Relaxed surfaces of Zr3Y2N3C2 (I4/mmm)

Miller indices refer to the conventional cell with roughly a = 3.3 Å, c = 24.0 Å. A slab's termination, or an adsorbate's site, needn't be the most stable one. Unless it was free, the lattice is the bulk crystal's, which may come from another functional.

A (001) slab (2 C, 3 N, 2 Y and 3 Zr atoms), relaxed in r2SCAN:
10
Lattice="3.3595 0 0 0 3.3595 0 0 0 24.7667" pbc="T T F"
Y 0 0 7.695
N 1.68 1.68 7.792
C 0 0 10.086
Zr 1.68 1.68 10.064
Zr 0 0 12.383
N 1.68 1.68 12.383
C 0 0 14.68
Zr 1.68 1.68 14.703
N 1.68 1.68 16.975
Y 0 0 17.072

A (001) slab with H added as an adsorbate (8 C, 1 H, 12 N, 8 Y and 12 Zr atoms), relaxed in r2SCAN with the first 24 atoms held:
41
Lattice="6.7189 0 0 0 6.7189 0 0 0 24.7667" pbc="T T F"
Y 0 0 6.445
Y 3.359 0 6.445
Y 0 3.359 6.445
Y 3.359 3.359 6.445
N 1.68 1.68 6.542
N 5.039 1.68 6.542
N 1.68 5.039 6.542
N 5.039 5.039 6.542
C 0 0 8.836
C 3.359 0 8.836
Zr 1.68 1.68 8.814
Zr 5.039 1.68 8.814
C 0 3.359 8.836
C 3.359 3.359 8.836
Zr 1.68 5.039 8.814
Zr 5.039 5.039 8.814
Zr 0 0 11.133
Zr 3.359 0 11.133
N 1.68 1.68 11.133
N 5.039 1.68 11.133
Zr 0 3.359 11.133
Zr 3.359 3.359 11.133
N 1.68 5.039 11.133
N 5.039 5.039 11.133
C 3.359 0.024 13.412
C 3.359 3.336 13.412
C 0 3.363 13.424
C 0 6.716 13.424
Zr 1.665 1.68 13.498
Zr 5.054 1.68 13.498
Zr 1.661 5.039 13.481
Zr 5.058 5.039 13.481
N 1.751 5.039 15.599
N 4.967 5.039 15.599
N 1.663 1.68 15.724
N 5.056 1.68 15.724
Y 3.359 3.362 15.824
Y 3.359 6.716 15.824
Y 0 3.42 15.988
Y 0 6.658 15.988
H 0 5.039 17.651

A (001) slab with H added as an adsorbate (8 C, 1 H, 12 N, 8 Y and 12 Zr atoms), relaxed in r2SCAN with the first 24 atoms held:
41
Lattice="6.7189 0 0 0 6.7189 0 0 0 24.7667" pbc="T T F"
Y 0 0 6.445
Y 3.359 0 6.445
Y 0 3.359 6.445
Y 3.359 3.359 6.445
N 1.68 1.68 6.542
N 5.039 1.68 6.542
N 1.68 5.039 6.542
N 5.039 5.039 6.542
C 0 0 8.836
C 3.359 0 8.836
Zr 1.68 1.68 8.814
Zr 5.039 1.68 8.814
C 0 3.359 8.836
C 3.359 3.359 8.836
Zr 1.68 5.039 8.814
Zr 5.039 5.039 8.814
Zr 0 0 11.133
Zr 3.359 0 11.133
N 1.68 1.68 11.133
N 5.039 1.68 11.133
Zr 0 3.359 11.133
Zr 3.359 3.359 11.133
N 1.68 5.039 11.133
N 5.039 5.039 11.133
Zr 1.68 1.68 13.321
C 0.009 0.009 13.445
C 3.35 0.009 13.445
C 0.009 3.35 13.445
C 3.35 3.35 13.445
Zr 5.039 5.039 13.405
Zr 5.039 1.68 13.47
Zr 1.68 5.039 13.47
N 5.039 1.68 15.728
N 1.68 5.039 15.728
Y 3.389 3.389 15.824
Y 6.69 3.389 15.824
N 5.039 5.039 15.825
Y 3.389 6.69 15.824
Y 6.69 6.69 15.824
N 1.68 1.68 16.189
H 1.68 1.68 17.226

A (001) slab (8 C, 12 N, 8 Y and 12 Zr atoms), relaxed in r2SCAN with the first 24 atoms held:
40
Lattice="6.7189 0 0 0 6.7189 0 0 0 24.7667" pbc="T T F"
Y 0 0 6.445
Y 3.359 0 6.445
Y 0 3.359 6.445
Y 3.359 3.359 6.445
N 1.68 1.68 6.542
N 5.039 1.68 6.542
N 1.68 5.039 6.542
N 5.039 5.039 6.542
C 0 0 8.836
C 3.359 0 8.836
Zr 1.68 1.68 8.814
Zr 5.039 1.68 8.814
C 0 3.359 8.836
C 3.359 3.359 8.836
Zr 1.68 5.039 8.814
Zr 5.039 5.039 8.814
Zr 0 0 11.133
Zr 3.359 0 11.133
N 1.68 1.68 11.133
N 5.039 1.68 11.133
Zr 0 3.359 11.133
Zr 3.359 3.359 11.133
N 1.68 5.039 11.133
N 5.039 5.039 11.133
C 0 0 13.429
C 3.36 0 13.429
C 0 3.36 13.429
C 3.36 3.36 13.429
Zr 1.68 1.68 13.454
Zr 5.039 1.68 13.454
Zr 1.68 5.039 13.454
Zr 5.039 5.039 13.454
N 1.68 1.68 15.722
N 5.039 1.68 15.722
N 1.68 5.039 15.722
N 5.039 5.039 15.721
Y 0 0 15.82
Y 3.359 0 15.82
Y 0 3.359 15.82
Y 3.359 3.359 15.82
